Relaxed structures: amorphous SiO2/HfO2 with an oxide layer of 75% Ca and 25% U

Each slab has the added oxide between SiO2 below and HfO2 above. Learned potentials melted, quenched and relaxed it. DFT then relaxed only its middle, for up to 12 steps.

A slab (Ca6Hf24O108Si24U2), relaxed in r2SCAN:
164
Lattice="10.5 0 0 0 10.5 0 0 0 29" pbc="T T F"
O 5.676 0.878 5.1
O 5.989 3.707 5.232
O 4.788 8.552 5.316
O 7.83 5.786 5.508
O 5.156 6.067 5.862
Si 5.198 10.013 5.919
Si 5.959 2.256 5.982
Si 6.423 5.077 6.008
O -0.001 6.681 5.955
O 2.629 6.923 5.994
Si 4.192 7.309 6.222
O 2.158 2.069 6.376
O 1.403 4.589 6.372
Si 8.938 6.659 6.362
O 8.448 8.192 6.355
O 8.978 0.225 6.59
O 7.445 2.252 6.605
O 3.774 10.405 6.588
Si 1.363 6.176 6.695
O 10.113 2.678 6.898
O 6.44 9.789 6.94
O 4.737 2.256 7.082
Si 1.163 3.161 7.058
Si 8.029 9.513 7.148
Si 3.377 1.341 7.172
Si 8.837 1.728 7.203
O 6.666 4.734 7.602
O 4.245 7.67 7.819
O 8.926 6.031 7.873
O 1.363 6.406 8.322
O 6.693 7.176 8.443
O 1.645 3.34 8.614
Si 7.486 5.762 8.556
O 2.813 1.052 8.669
O 8.643 1.626 8.81
O 8.263 9.516 8.758
Si 5.213 7.354 9.06
Si 1.981 2.079 9.603
Si 2.417 6.246 9.657
O 4.1 6.208 9.657
O 0.561 1.39 9.941
O 7.567 5.144 10.035
Si 9.514 1.748 10.135
O 5.178 8.438 10.248
O 1.745 7.483 10.449
Si 8.617 9.512 10.35
O 2.104 4.991 10.633
O 9.913 8.587 10.563
O 9.911 5.896 10.654
O 9.22 3.176 10.866
O 8.881 0.529 11.01
O 2.686 2.518 10.985
Si 0.23 7.272 11.021
Si 8.774 4.824 11.143
O 7.424 8.973 11.249
Si 5.837 9.212 11.551
O 5.365 0.195 11.785
Si 2.399 3.953 11.847
O 3.782 4.184 12.633
O 8.216 4.711 12.63
O 0.503 7.142 12.569
O 1.139 3.799 12.844
Ca 4.356 1.809 12.945
Ca 8.205 2.393 12.876
O 5.656 8.272 12.91
Ca 4.697 6.175 13.08
O 8.755 7.789 13.715
O 9.956 1.343 14.002
O 2.335 1.603 14.042
O 6.339 2.509 14.049
Si 10.32 7.433 13.987
O 2.943 7.041 14.15
O 0.719 8.769 14.49
U 0.87 2.567 14.707
U 6.973 8.39 14.739
O 7.36 10.231 14.678
O 6.514 6.559 14.837
Si 2.272 8.309 14.874
O 0.046 6.218 14.997
O 3.177 9.652 14.957
O 9.805 3.493 15.634
Ca 8.525 5.497 15.594
Ca 9.598 10.327 15.758
Hf 6.416 1.948 15.879
Ca 2.084 5.604 15.891
O 4.874 0.77 15.96
O 2.128 3.316 16.109
O 8.592 8.273 16.186
Si 4.11 9.91 16.255
O 2.142 7.807 16.407
O 5.22 8.708 16.408
O 8.214 1.577 16.632
O 5.598 3.401 16.963
O 0.498 1.7 17.596
O 7.949 4.475 17.644
O 3.286 10.039 17.683
Hf 9.249 2.955 17.764
O 3.229 4.844 17.875
O 7.202 6.952 17.901
O 0.099 9.549 17.885
O 0.335 4.286 18.041
O 0.116 6.986 17.999
O 7.266 9.516 18.132
Hf 2.011 3.141 18.239
Hf 8.935 8.146 18.254
Hf 1.766 8.201 18.308
O 3.731 7.547 18.44
Hf 5.647 8.15 18.433
Si 5.322 3.001 18.492
O 3.898 2.22 18.623
O 6.311 1.787 18.881
O 9.014 1.533 19.323
Hf 0.207 0.431 19.375
Hf 7.347 5.466 19.367
Hf 3.517 0.4 19.544
Hf 0.14 5.591 19.549
Hf 3.622 5.815 19.536
Hf 7.391 0.322 19.569
O 1.86 1.56 19.726
O 5.469 4.119 19.689
O 5.593 6.634 19.793
O 8.881 6.749 19.782
O 1.828 6.801 19.824
O 1.962 9.555 19.915
O 5.36 9.693 19.883
O 8.987 4.19 19.982
O 1.982 4.253 20.022
O 9.055 9.496 19.973
O 0.203 0.128 21.621
O 3.711 0.123 21.619
O 7.21 0.126 21.62
O 0.203 5.376 21.619
O 3.712 5.372 21.619
O 7.209 5.376 21.618
O 3.715 2.847 21.811
O 7.215 2.849 21.816
O 0.215 2.851 21.817
O 0.214 8.101 21.817
O 3.716 8.097 21.812
O 7.216 8.1 21.817
Hf 1.965 3.963 22.103
Hf 5.465 3.964 22.103
Hf 8.964 3.966 22.106
Hf 1.966 9.213 22.104
Hf 5.466 9.214 22.105
Hf 8.964 9.217 22.108
Hf 0.214 1.38 23.206
Hf 3.715 1.377 23.203
Hf 7.215 1.379 23.206
Hf 0.214 6.63 23.204
Hf 3.715 6.627 23.201
Hf 7.215 6.627 23.205
O 1.962 0.084 23.573
O 5.465 0.084 23.576
O 8.96 0.087 23.58
O 1.967 2.525 23.63
O 5.463 2.526 23.63
O 8.966 2.529 23.632
O 1.962 5.334 23.571
O 5.465 5.333 23.575
O 8.96 5.337 23.578
O 1.967 7.775 23.629
O 5.464 7.775 23.63
O 8.966 7.778 23.632

A slab (Ca6Hf24O108Si24U2), relaxed in r2SCAN:
164
Lattice="10.5 0 0 0 10.5 0 0 0 29" pbc="T T F"
O 1.223 1.496 5.307
O 0.797 4.043 5.3
O 8.543 4.627 5.276
O 10.306 6.548 5.298
O 5.775 4.204 5.537
O 3.434 2.932 5.591
O 0.224 9.252 5.636
Si 10.056 5 5.78
Si 1.808 2.898 5.916
Si 1.114 0.074 6.088
Si 7.151 4.893 6.1
O 6.842 6.506 6.132
O 2.092 7.518 6.128
O 2.669 10.062 6.142
Si 0.482 7.724 6.18
O 4.549 8.046 6.438
Si 4.738 3.371 6.494
Si 3.081 8.616 6.776
Si 5.918 7.465 7.069
O 5.706 2.26 7.264
O 10.038 4.964 7.412
O 0.391 0.531 7.457
O 7.397 4.171 7.547
O 8.363 1.619 7.642
O 1.788 3.089 7.554
O 6.677 8.809 7.551
O 4.088 4.281 7.69
O 0.072 7.45 7.756
Si 7.131 2.637 8.031
Si 9.507 0.617 8.264
O 2.691 8.867 8.341
Si 2.647 4.184 8.426
O 1.87 5.605 8.415
Si 0.286 5.98 8.436
O 5.611 6.534 8.361
O 8.942 9.605 8.369
Si 7.537 9.067 8.897
O 6.781 2.629 9.59
O 7.642 7.711 9.735
O 9.775 1.151 9.757
O 7.696 5.218 9.753
Si 6.64 6.427 9.77
O 6.814 10.222 9.753
O 10.238 5.693 9.904
O 3.147 3.997 9.95
Ca 3.82 6.434 10.009
Si 2.826 9.027 10.005
O 0.844 3.104 10.418
O 4.297 8.61 10.424
O 2.487 0.034 10.56
O 1.903 7.711 10.645
Si 8.966 5.141 10.759
Si 10.135 2.17 10.942
O 8.884 3.39 10.938
O 5.708 6.308 11.033
Si 7.209 2.857 11.131
Si 2.14 3.633 11.204
Si 6.454 0.098 11.287
O 4.95 0.724 11.376
O 7.471 1.343 11.7
Si 3.348 0.785 11.794
O 1.787 5.092 11.836
O 2.892 2.398 11.948
O 6.354 3.72 12.078
Si 1.905 6.785 12.113
O 8.862 5.782 12.152
O 6.877 9.447 12.326
O 10.325 1.564 12.354
O 3.444 6.788 12.549
Ca 4.74 8.596 12.805
O 0.798 7.455 13.038
Ca 5.031 5.12 13.102
O 3.211 10.463 13.141
Ca 8.898 0.271 13.327
Ca 8.11 7.418 13.311
O 6.048 6.798 14.173
O 9.777 9.198 14.729
O 9.35 6.291 15.044
Hf 0.485 7.587 15.033
O 4.991 9.243 15.062
O 3.952 4.542 15.214
O 1.702 5.967 15.161
O 7.543 8.595 15.2
O 8.724 1.074 15.345
Ca 3.243 0.079 15.418
O 7.532 3.516 15.829
Si 3.086 5.747 15.911
O 4.927 1.796 15.986
U 5.92 7.797 15.974
O 1.749 8.823 16.005
O 3.969 7.104 16.094
Si 8.479 2.284 16.382
Hf 8.752 5.122 16.435
Hf 8.773 9.741 16.498
O 9.811 3.172 16.86
U 5.051 3.373 16.911
O 7.333 6.323 17.14
O 5.118 5.158 17.395
O 9.917 8.227 17.428
O 6.882 9.331 17.394
O 10.299 0.243 17.538
O 2.6 5.48 17.485
O 7.776 1.41 17.575
O 2.854 2.911 17.562
O 2.89 0.051 17.693
O 10.222 5.538 17.758
Hf 1.258 9.303 17.903
Hf 1.172 4.01 18.063
O 6.804 3.792 18.455
O 4.909 2.188 18.844
O 5.177 7.49 18.852
Hf 3.051 1.383 19.097
Hf 6.594 5.754 19.08
O 1.541 7.67 19.092
Hf 9.999 1.211 19.331
O 1.132 2.425 19.266
Hf 3.205 6.416 19.261
Hf 9.805 6.831 19.27
Hf 6.496 9.024 19.301
Hf 6.957 1.962 19.406
O 8.018 7.697 19.433
O 1.566 5.093 19.724
O 1.258 10.424 19.747
O 8.156 10.475 19.737
O 8.729 2.62 19.793
O 4.743 5.152 19.839
O 8.49 5.316 19.774
O 5.008 10.283 19.791
O 3.118 1.147 21.382
O 6.623 1.147 21.382
O 10.112 1.15 21.387
O 3.128 6.402 21.387
O 6.622 6.4 21.391
O 10.122 6.402 21.396
O 3.122 3.873 21.573
O 6.622 3.872 21.582
O 10.119 3.876 21.585
O 3.118 9.122 21.581
O 6.622 9.119 21.583
O 10.117 9.122 21.588
Hf 1.372 4.992 21.871
Hf 4.872 4.991 21.87
Hf 8.369 4.992 21.877
Hf 1.368 10.239 21.87
Hf 4.87 10.236 21.864
Hf 8.368 10.239 21.871
Hf 3.12 2.404 22.964
Hf 6.619 2.399 22.968
Hf 10.118 2.404 22.972
Hf 3.121 7.653 22.974
Hf 6.62 7.652 22.978
Hf 10.119 7.655 22.981
O 1.368 1.112 23.338
O 4.871 1.108 23.334
O 8.366 1.109 23.345
O 1.378 6.361 23.346
O 4.871 6.358 23.347
O 4.867 3.55 23.394
O 1.373 3.552 23.393
O 8.367 3.551 23.401
O 8.369 6.359 23.353
O 1.369 8.803 23.402
O 4.869 8.801 23.398
O 8.367 8.803 23.406

A slab (Ca6Hf24O108Si24U2), relaxed in r2SCAN:
164
Lattice="10.5 0 0 0 10.5 0 0 0 29" pbc="T T F"
O 4.267 8.167 5.146
O 5.078 5.465 5.2
O 4.216 2.88 5.275
O 3.462 0.288 5.389
O 9.48 2.924 5.587
O 6.843 3.628 5.639
O 1.594 2.156 5.669
Si 5.203 6.975 5.825
O 1.657 8.867 5.785
Si 3.172 1.799 5.946
Si 5.261 3.991 5.9
O 6.788 7.422 5.928
Si 3.259 9.254 5.897
O 10.28 0.239 6.022
O 8.656 5.58 6.109
Si 0.085 1.847 6.218
Si 8.335 3.964 6.213
O 9.494 8.159 6.158
Si 0.212 9.227 6.509
Si 8.275 7.118 6.59
O 4.516 6.729 7.265
O 4.916 3.97 7.512
O 3.715 9.208 7.467
O 3.427 1.845 7.557
O 0.013 2.103 7.819
O 8.313 3.641 7.794
O 0.502 9.185 8.127
O 8.092 7.309 8.21
Si 3.869 7.798 8.265
Si 4.4 2.756 8.485
Si 9.313 2.744 8.688
O 2.362 7.375 8.693
O 5.733 1.923 8.88
O 8.354 1.571 9.313
Si 1.071 8.178 9.25
O 4.95 8.069 9.426
O 10.437 7.061 9.461
Si 8.844 7.243 9.63
Si 6.859 1.497 9.948
O 3.671 3.098 9.898
O 9.729 3.674 9.942
O 2.769 0.667 10.421
O 8.51 8.606 10.401
O 8.419 5.944 10.491
O 6.676 10.495 10.525
O 1.346 8.975 10.626
Si 2.938 2.167 11.037
Si 4.856 7.892 11.02
Si 9.313 4.734 11.093
O 6.658 2.503 11.19
O 4.423 6.348 11.216
O 1.509 2.873 11.367
Si 7.434 9.335 11.353
Si 2.48 9.864 11.371
O 3.768 8.915 11.569
O 6.301 8.184 11.748
O 0.229 5.17 11.78
O 8.314 4.15 12.254
Si 1.308 4.083 12.431
O 3.679 2.027 12.476
Si 6.841 3.434 12.472
O 5.605 4.497 12.614
O 2.791 4.807 12.589
Si 4.271 5.46 12.555
O 8.194 9.874 12.666
O 2.12 10.432 12.831
Si 3.263 0.889 13.66
O 9.082 7.509 13.724
O 0.597 3.692 13.807
O 4.529 6.486 13.786
O 6.989 2.671 13.874
Ca 6.866 6.874 14.036
O 4.55 0.079 14.052
Si 8.683 9.048 14.074
Ca 9.306 1.799 14.278
Ca 0.137 6.128 14.608
O 9.75 10.037 14.739
O 2.395 1.461 14.887
O 7.301 8.86 14.907
O 1.826 7.938 15.092
O 7.374 4.985 15.384
O 2.281 5.41 15.361
Ca 5.984 10.478 15.64
U 3.377 6.927 15.65
Ca 1.482 3.286 15.902
Ca 1.211 10.273 15.915
U 6.41 3.5 15.956
O 4.98 2.248 16.149
O 7.638 1.847 16.196
O 10.352 1.79 16.202
O 4.465 8.553 16.257
O 4.805 5.476 16.425
O 10.228 4.905 16.45
Hf 9.168 1.74 17.735
O 2.879 0.458 17.903
O 8.088 3.713 17.906
O 0.032 7.275 17.922
O 5.334 0.192 17.978
O 2.877 3.58 18.013
O 3.281 6.937 18.03
O 1.881 8.891 17.985
O 8.017 10.383 18.006
O 5.52 3.556 18.131
Hf 9.466 5.454 18.102
O 8.069 7.095 18.064
Hf 3.957 9.093 18.155
O 10.464 0.138 18.299
Hf 4.22 1.893 18.393
Hf 4.181 5.159 18.393
Hf 9.415 8.858 18.537
O 0.067 2.811 18.818
O 5.628 8.608 19.335
O 0.51 5.407 19.444
Hf 1.56 7.253 19.376
Hf 6.73 0.069 19.536
Hf 1.583 10.419 19.486
Hf 6.958 3.559 19.616
Hf 1.568 3.667 19.638
O 5.685 5.492 19.63
Hf 6.891 7.077 19.658
O 5.574 1.813 19.896
O 8.107 1.803 19.915
O 2.737 1.83 20.016
O 0.312 8.776 20.025
O 2.948 5.316 20.051
O 8.201 5.273 20.059
O 8.104 8.848 20.1
O 3.005 8.917 20.082
O 1.744 0.083 21.708
O 6.993 0.08 21.709
O 1.744 3.581 21.71
O 6.991 3.582 21.71
O 1.743 7.082 21.707
O 6.994 7.078 21.708
O 4.271 0.082 21.909
O 9.523 0.079 21.908
O 4.271 3.585 21.908
O 9.521 3.576 21.909
O 4.272 7.082 21.907
O 9.522 7.079 21.906
Hf 3.161 1.833 22.193
Hf 8.41 1.827 22.194
Hf 3.16 5.334 22.193
Hf 8.411 5.328 22.193
Hf 3.161 8.831 22.193
Hf 8.412 8.83 22.193
Hf 0.499 0.077 23.296
Hf 5.746 0.08 23.296
Hf 0.497 3.576 23.296
Hf 5.746 3.582 23.297
Hf 0.496 7.078 23.294
Hf 5.749 7.08 23.295
O 1.795 1.829 23.666
O 4.601 1.834 23.721
O 7.041 1.829 23.665
O 9.853 1.827 23.721
O 1.795 5.332 23.667
O 4.604 5.334 23.72
O 7.045 5.333 23.668
O 9.854 5.328 23.718
O 1.795 8.829 23.666
O 4.603 8.83 23.72
O 7.043 8.833 23.665
O 9.853 8.828 23.72

A slab (Ca6Hf24O108Si24U2), relaxed in r2SCAN:
164
Lattice="10.5 0 0 0 10.5 0 0 0 29" pbc="T T F"
O 6.141 0.869 5.19
O 4.824 8.987 5.311
O 6.362 3.542 5.417
O 5.346 5.989 5.369
O 8.602 1.873 5.477
O 3.577 0.885 5.811
Si 7.016 2.098 5.817
Si 4.957 0.007 5.918
O 10.083 3.88 5.94
O 0.947 1.643 5.951
O 1.465 5.712 6.045
O 9.335 6.486 6.001
Si 5.143 7.518 5.978
Si 9.977 2.309 6.286
Si 5.979 4.816 6.347
Si 10.425 5.354 6.497
O 6.708 7.78 6.459
Si 2.174 0.802 6.631
O 1.809 9.721 6.603
O 3.753 7.246 6.842
Si 7.979 6.825 6.877
O 7.331 5.355 7.066
Si 2.366 6.455 7.196
O 6.782 2.084 7.43
O 5.356 10.391 7.516
O 5.014 4.557 7.627
O 1.222 7.476 7.741
O 9.706 1.882 7.833
Si 1.21 9.049 7.951
O 10.347 5.186 8.112
O 2.41 1.189 8.227
O 8.545 7.534 8.197
O 10.334 9.829 8.226
Si 6.513 0.741 8.287
O 2.702 5.34 8.323
O 7.905 10.429 8.306
Si 9.359 0.531 8.667
Si 4.13 4.897 8.944
O 2.35 9.322 9.167
Si 9.972 5.07 9.647
Si 2.396 0.429 9.668
O 6.337 1.207 9.831
O 5.044 5.854 9.81
Si 8.303 7.358 9.805
O 3.687 3.635 9.855
O 9.863 3.502 9.984
O 8.55 5.741 9.99
O 9.413 0.969 10.262
O 3.733 1.066 10.359
O 6.784 7.596 10.372
O 0.632 5.737 10.561
O 9.319 8.273 10.551
O 1.36 0.382 10.852
Si 3.793 2.546 11.028
Si 9.492 2.41 11.069
Si 5.766 6.559 11.08
Si 6.525 1.742 11.343
O 7.93 2.578 11.582
Ca 2.986 8.661 11.597
O 5.268 2.724 11.7
Ca 10.374 9.54 11.772
O 4.527 7.162 11.902
O 6.495 5.482 12.092
Si 0.538 6.119 12.145
O 2.703 2.84 12.198
O 6.412 0.482 12.407
O 10.48 2.711 12.352
O 1.111 7.589 12.436
O 9.517 5.729 12.649
O 1.52 4.983 12.882
O 3.768 10.191 12.889
Si 1.37 3.329 13.034
Si 5.159 0.172 13.445
O 9.339 0.175 13.38
Ca 4.08 5.532 13.382
U 7.89 4.773 13.629
O 7.475 2.793 14.325
O 4.959 1.487 14.379
O 5.894 9.526 14.364
O 1.48 3.006 14.596
O 5.753 4.601 14.575
O 7.518 6.46 14.599
U 8.38 0.652 14.902
O 4.656 7.016 14.878
O 9.402 4.752 15.064
Si 5.056 8.507 15.372
Hf 5.838 2.84 15.633
Ca 2.818 1.409 15.707
O 9.837 1.725 15.697
Ca 9.352 7.151 15.822
O 3.804 9.298 16.02
O 9.172 9.589 16.024
Hf 6.119 6.056 16.224
O 7.138 1.206 16.341
Hf 0.085 3.566 16.329
O 4.051 3.329 16.36
O 6.235 8.101 16.425
O 6.891 4.167 16.76
O 1.589 2.607 17.337
O 0.366 7.712 17.282
O 1.246 5.162 17.379
O 4.562 5.743 17.539
O 7.929 6.283 17.52
O 4.527 0.871 17.551
O 1.537 10.492 17.557
Ca 6.522 10.034 17.748
O 9.383 3.406 17.843
Hf 2.981 4.244 17.858
Hf 10.148 9.495 18.024
Hf 3.375 9.605 18.016
O 8.236 9.001 18.416
Hf 7.836 4.362 18.576
O 5.039 8.634 18.699
O 2.643 7.917 18.806
Hf 1.005 6.686 18.945
Hf 1.457 1.485 19.098
O 6.312 3.23 19.118
Hf 4.965 1.82 19.323
O 3.105 2.902 19.31
Hf 4.521 6.857 19.251
Hf 8.326 7.287 19.332
O 10.252 0.478 19.457
O 2.85 5.56 19.589
O 9.635 5.631 19.551
O 6.511 6.002 19.647
O 10.218 8.162 19.598
O 2.995 0.307 19.682
O 6.248 0.411 19.749
O 1.161 1.615 21.331
O 4.655 1.618 21.329
O 8.163 1.615 21.328
O 1.16 6.865 21.326
O 4.655 6.867 21.326
O 8.163 6.865 21.323
O 1.166 4.337 21.522
O 4.663 4.341 21.521
O 8.165 4.339 21.515
O 1.164 9.589 21.521
O 4.663 9.592 21.52
O 8.164 9.59 21.522
Hf 2.913 0.209 21.814
Hf 6.414 0.207 21.812
Hf 9.915 0.207 21.813
Hf 2.913 5.458 21.812
Hf 6.415 5.457 21.807
Hf 9.916 5.456 21.809
Hf 1.164 2.872 22.915
Hf 4.663 2.875 22.912
Hf 8.165 2.873 22.909
Hf 1.163 8.12 22.911
Hf 4.662 8.124 22.91
Hf 8.164 8.12 22.909
O 2.912 1.582 23.285
O 6.413 1.583 23.28
O 9.914 1.58 23.284
O 2.916 4.024 23.342
O 6.416 4.023 23.336
O 9.913 4.022 23.338
O 2.911 6.831 23.282
O 6.413 6.831 23.275
O 9.913 6.828 23.278
O 2.914 9.273 23.34
O 6.413 9.271 23.339
O 9.914 9.27 23.34

A slab (Ca6Hf24O108Si24U2), relaxed in r2SCAN:
164
Lattice="10.5 0 0 0 10.5 0 0 0 29" pbc="T T F"
O 1.266 4.502 5.244
O 9.204 5.132 5.421
O 0.423 7.21 5.353
O 2.024 1.841 5.57
O 6.231 4.824 5.609
O 1.295 9.807 5.637
O 7.524 7.031 5.678
Si 0.225 5.643 5.809
O 9.134 9.117 5.792
O 6.347 9.361 5.759
O 3.734 3.728 5.953
Si 7.704 5.474 6.016
Si 2.143 3.384 6.073
Si 0.193 8.676 6.077
Si 7.675 8.526 6.239
O 3.873 10.435 6.161
Si 2.305 0.413 6.303
Si 4.957 4.532 6.638
Si 5.14 9.681 6.834
O 4.251 5.845 7.276
O 0.579 5.734 7.402
O 1.551 3.405 7.615
O 7.866 5.01 7.564
O 4.654 8.32 7.574
O 0.396 8.59 7.669
O 2.048 0.667 7.887
O 5.615 3.677 7.854
O 7.579 8.41 7.865
O 5.914 10.472 8.036
O 7.849 2.363 8.303
Si 7.139 3.821 8.383
Si 4.088 7.032 8.363
Si 1.022 4.642 8.527
O 2.556 7.418 8.714
Si 7.001 9.549 8.859
O 10.344 1.389 9.003
Si 1.189 8.236 9.017
O 8.286 10.435 9.148
Si 1.281 0.693 9.273
Si 8.763 1.429 9.31
O 10.147 4.35 9.402
O 2.164 5.018 9.579
O 4.53 6.429 9.813
O 1.338 9.662 9.8
O 7.449 4.305 9.931
O 0.331 7.3 9.989
O 6.496 8.854 10.202
O 2.081 1.624 10.33
Si 8.98 4.762 10.447
Si 3.342 5.492 10.585
O 4.294 4.146 10.731
O 8.654 6.305 10.794
O 8.548 1.824 10.864
Si 9.857 7.359 11.31
Ca 6.241 5.576 11.701
O 4.512 9.424 11.676
O 4.761 1.572 11.798
O 9.348 8.768 11.76
Si 6.098 8.915 11.79
Si 1.893 1.766 11.927
O 9.238 4.039 11.884
Si 4.341 3.153 12.022
O 2.91 6.133 11.969
O 0.348 1.902 12.245
Si 9.319 2.42 12.162
Si 4.152 0.221 12.518
O 2.772 3.01 12.502
O 0.091 6.506 12.492
O 6.141 7.519 12.527
O 2.519 0.439 12.658
O 6.853 10.021 12.719
O 5.484 3.758 12.922
O 8.675 2.037 13.554
Ca 8.965 9.677 13.689
Ca 6.482 1.853 13.805
O 1.543 8.486 13.834
U 1.63 6.606 13.874
O 4.682 0.137 14.046
O 1.603 4.697 14.189
O 7.612 8.192 15.009
O 7.039 3.771 15.131
Ca 2.604 10.108 15.144
Ca 9.323 3.758 15.222
O 4.269 8.327 15.238
U 6.006 9.186 15.243
O 0.309 6.62 15.37
O 7.239 0.34 15.491
O 3.508 1.778 15.622
O 0.673 2.348 15.642
O 4.275 4.463 15.599
Hf 2.402 3.428 15.662
Si 5.774 4.059 16.045
O 5.7 2.711 17.074
O 1.983 5.134 17.076
O 2.05 7.943 17.121
O 9.059 2.639 17.214
O 6.101 5.228 17.192
Ca 3.977 6.692 17.181
O 6.026 7.963 17.157
O 5.505 0.037 17.272
O 2.175 0.167 17.321
O 9.159 5.328 17.274
O 9.283 0.169 17.352
O 9.249 7.893 17.363
Hf 7.515 1.313 17.519
Hf 0.481 6.731 17.499
Hf 0.4 1.545 17.593
O 2.268 2.674 17.591
Hf 3.937 1.435 17.664
Hf 7.614 6.782 17.726
Hf 9.127 4.036 18.841
Hf 2.221 9.237 18.814
Hf 2.226 4.197 18.916
O 3.98 8.195 18.934
Hf 5.66 9.232 18.891
Hf 9.301 9.31 18.887
O 7.383 2.894 19.018
O 0.35 2.972 19.034
Hf 5.699 4.066 18.96
O 4.104 2.876 19.116
O 0.494 8.162 19.11
O 7.426 0.226 19.213
O 3.968 5.397 19.232
O 7.495 8.178 19.191
O 0.465 0.225 19.31
O 3.956 0.195 19.33
O 0.524 5.502 19.261
O 7.479 5.489 19.339
O 2.22 4.344 20.98
O 5.724 4.336 20.983
O 9.22 4.339 20.98
O 2.216 9.59 20.98
O 5.722 9.587 20.985
O 9.212 9.59 20.983
O 2.221 1.615 21.181
O 5.721 1.611 21.188
O 9.219 1.615 21.184
O 2.219 6.867 21.166
O 5.718 6.861 21.173
O 9.216 6.864 21.17
Hf 0.468 0.5 21.469
Hf 3.969 0.5 21.476
Hf 7.47 0.498 21.477
Hf 0.467 5.75 21.458
Hf 3.966 5.747 21.463
Hf 7.468 5.745 21.463
Hf 2.221 3.086 22.566
Hf 5.722 3.083 22.57
Hf 9.222 3.086 22.568
Hf 2.217 8.331 22.559
Hf 5.719 8.328 22.564
Hf 9.217 8.329 22.562
O 0.47 4.375 22.931
O 3.968 4.374 22.935
O 7.473 4.373 22.938
O 0.464 9.62 22.934
O 3.963 9.618 22.938
O 7.466 9.617 22.943
O 0.472 1.934 22.997
O 3.97 1.934 23.002
O 7.472 1.932 23.005
O 0.469 7.179 22.985
O 3.965 7.179 22.989
O 7.467 7.177 22.99

A slab (Ca6Hf24O108Si24U2), relaxed in r2SCAN:
164
Lattice="10.5 0 0 0 10.5 0 0 0 29" pbc="T T F"
O 4.432 2.27 5.272
O 1.666 3.479 5.389
O 6.175 0.134 5.557
O 9.395 3.806 5.616
O 7.003 2.709 5.69
O 8.606 9.774 5.941
Si 5.783 1.675 5.999
Si 3.135 2.977 6.005
O 7.207 5.324 6.232
O 6.801 7.912 6.214
Si 0.353 3.848 6.34
Si 7.929 3.869 6.343
O 0.163 8.031 6.264
Si 7.053 9.508 6.384
O 0.58 0.2 6.498
O 3.737 4.37 6.57
O 2.503 6.864 6.717
Si 10.016 9.482 6.681
O 2.725 1.775 7.011
O 0.433 5.36 6.957
Si 6.63 6.561 7.119
Si 0.928 6.899 7.17
Si 3.577 5.791 7.316
O 5.041 6.431 7.408
Si 1.262 1.297 7.5
O 0.365 2.667 7.487
O 5.627 1.62 7.634
O 8.175 3.65 7.929
O 6.676 9.743 7.957
O 9.646 9.429 8.249
O 7.392 6.573 8.564
Si 6.426 0.661 8.691
O 2.892 5.455 8.747
O 0.65 7.372 8.725
O 1.536 0.612 8.929
O 7.923 1.244 8.954
Si 8.195 2.817 9.261
Si 10.31 8.531 9.426
O 9.421 5.321 9.748
O 9.679 2.718 9.909
Si 8.245 6.45 9.916
O 5.623 0.38 10.039
O 9.076 7.849 10.206
O 7.19 3.474 10.327
O 1.329 4.187 10.264
Si 2.538 5.271 10.309
O 4.6 8.331 10.421
Si 1.616 0.278 10.543
Si 10.251 4.134 10.467
O 0.578 9.446 10.505
O 3.137 0.027 10.838
Si 4.632 9.839 10.911
Ca 9.212 0.521 11.178
O 3.781 4.766 11.223
O 1.97 6.549 11.163
O 7.453 6.353 11.296
O 0.872 1.166 11.68
O 5.241 2.661 11.831
Si 6.847 2.939 11.845
O 9.818 4.111 12.007
O 7.678 1.632 12.174
O 8.135 9.403 12.294
Si 4.08 3.637 12.389
Ca 4.654 7.487 12.445
O 5.017 9.799 12.477
O 2.794 2.796 12.72
Si 1.48 6.797 12.701
O 0.048 7.578 12.7
U 8.407 7.586 12.884
O 7.063 4.036 13.018
Si 10.183 4.541 13.49
O 1.125 5.35 13.451
O 2.54 7.509 13.641
O 6.679 7.525 13.581
Ca 6.497 0.331 13.695
O 4.641 4.429 13.729
Hf 1.474 1.848 13.85
O 9.037 5.524 14.066
Si 6.093 3.855 14.347
O 0.048 3.28 14.432
O 1.197 0.115 14.457
O 9.025 8.609 14.734
O 6.041 2.323 14.803
Ca 0.86 8.612 15.034
O 6.687 4.758 15.541
O 2.53 2.47 15.567
Ca 1.634 4.771 15.802
O 7.062 10.135 15.806
Si 8.007 8.885 15.986
Hf 8.458 5.504 16.099
O 10.256 6.514 16.169
O 7.227 7.413 16.187
Ca 6.584 1.941 16.996
O 8.937 3.876 17.261
O 4.559 3.338 17.386
O 8.935 8.915 17.362
O 4.63 0.726 17.556
U 3.066 2.082 17.599
O 1.281 3.442 17.623
O 1.5 8.549 17.62
O 1.299 0.873 17.729
O 8.541 1.085 17.797
O 1.661 6.012 17.775
O 4.765 6.005 17.828
O 4.78 8.53 17.783
O 8.341 6.272 18.043
Hf 10.131 2.193 18.112
Hf 6.389 7.254 18.067
Hf 10.306 7.345 18.065
Hf 3.166 7.387 18.295
O 6.693 3.575 19.006
Hf 4.924 4.54 19.227
O 6.812 8.803 19.22
Hf 4.939 10.053 19.231
Hf 8.42 10.113 19.194
Hf 8.337 4.646 19.288
Hf 1.422 4.683 19.324
Hf 1.393 9.954 19.281
O 3.122 3.488 19.402
O 10.169 8.844 19.496
O 3.145 0.821 19.636
O 10.081 3.524 19.599
O 6.603 0.719 19.716
O 10.203 0.864 19.735
O 10.289 6.072 19.681
O 3.1 8.811 19.668
O 3.129 6.029 19.813
O 6.546 6.009 19.751
O 1.396 4.892 21.388
O 4.895 4.895 21.386
O 8.405 4.893 21.387
O 1.397 10.142 21.387
O 4.898 10.146 21.387
O 8.405 10.142 21.387
O 1.397 2.17 21.583
O 4.893 2.173 21.58
O 8.394 2.17 21.585
O 1.393 7.42 21.587
O 4.893 7.422 21.583
O 8.39 7.419 21.585
Hf 3.144 1.059 21.87
Hf 6.643 1.06 21.871
Hf 10.145 1.057 21.87
Hf 3.142 6.309 21.872
Hf 6.641 6.309 21.873
Hf 10.142 6.307 21.873
Hf 1.396 3.644 22.972
Hf 4.894 3.644 22.971
Hf 8.397 3.644 22.972
Hf 1.394 8.895 22.973
Hf 4.894 8.895 22.972
Hf 8.394 8.893 22.972
O 3.144 4.94 23.345
O 6.645 4.938 23.342
O 10.146 4.938 23.347
O 3.144 10.189 23.343
O 6.646 10.189 23.342
O 10.146 10.187 23.345
O 3.146 2.498 23.397
O 6.642 2.499 23.396
O 10.146 2.498 23.394
O 3.144 7.749 23.398
O 6.64 7.748 23.4
O 10.141 7.747 23.397
